Relaxed crystal structures

Hg2SiO4 (Fddd), relaxed in r2SCAN+rVV10:
{"group": "Fddd", "origin": 2, "cell": {"a": 6.512, "b": 10.527, "c": 11.255}, "sites": [["Hg", "16f", 0.125, 0.4463, 0.125], ["Si", "8a", 0.125, 0.125, 0.125], ["O", "32h", 0.0141, 0.2788, 0.456]]}

Hg2WO4 (C2/c), relaxed in r2SCAN+rVV10:
{"group": "C2/c", "cell": {"a": 16.02, "b": 5.681, "c": 5.085, "beta": 102.64}, "sites": [["Hg", "8f", 0.1728, 0.2521, 0.8666], ["W", "4e", 0, 0.1932, 0.25], ["O", "8f", 0.0633, 0.0984, 0.6013], ["O", "8f", 0.081, 0.3819, 0.1888]]}

Hg2MoO4 (C2/c), relaxed in r2SCAN+rVV10:
{"group": "C2/c", "cell": {"a": 15.874, "b": 5.737, "c": 5.058, "beta": 101.84}, "sites": [["Hg", "8f", 0.1745, 0.2329, 0.8563], ["Mo", "4e", 0, 0.1997, 0.25], ["O", "8f", 0.065, 0.0961, 0.5931], ["O", "8f", 0.08, 0.3817, 0.1794]]}

Hg2WO4 (P2/c), relaxed in r2SCAN+rVV10:
{"group": "P2/c", "cell": {"a": 8.995, "b": 5.75, "c": 5.084, "beta": 119.91}, "sites": [["Hg", "4g", 0.3436, 0.2746, 0.0395], ["W", "2e", 0, 0.1884, 0.25], ["O", "4g", 0.1275, 0.0986, 0.6704], ["O", "4g", 0.1608, 0.3769, 0.2724]]}

Hg2TeO4 (C2/c), relaxed in r2SCAN+rVV10:
{"group": "C2/c", "cell": {"a": 7.942, "b": 10.577, "c": 5.145, "beta": 104.54}, "sites": [["Hg", "8f", 0.4079, 0.1115, -0.0132], ["Te", "4e", 0, 0.0839, 0.25], ["O", "8f", 0.1347, 0.0543, 0.6249], ["O", "8f", 0.1639, 0.1989, 0.1883]]}

Hg2WO4 (C2/c), relaxed in r2SCAN+rVV10:
{"group": "C2/c", "cell": {"a": 8.777, "b": 22.847, "c": 5.004, "beta": 116.66}, "sites": [["Hg", "8f", 0.3576, 0.1801, 0.0221], ["Hg", "8f", 0.3487, 0.0592, 0.5281], ["W", "4e", 0, 0.1744, 0.25], ["W", "4e", 0, 0.0766, 0.75], ["O", "8f", 0.131, 0.1497, 0.6551], ["O", "8f", 0.1472, 0.2222, 0.215], ["O", "8f", 0.1306, 0.1005, 0.159], ["O", "8f", 0.158, 0.0293, 0.7494]]}
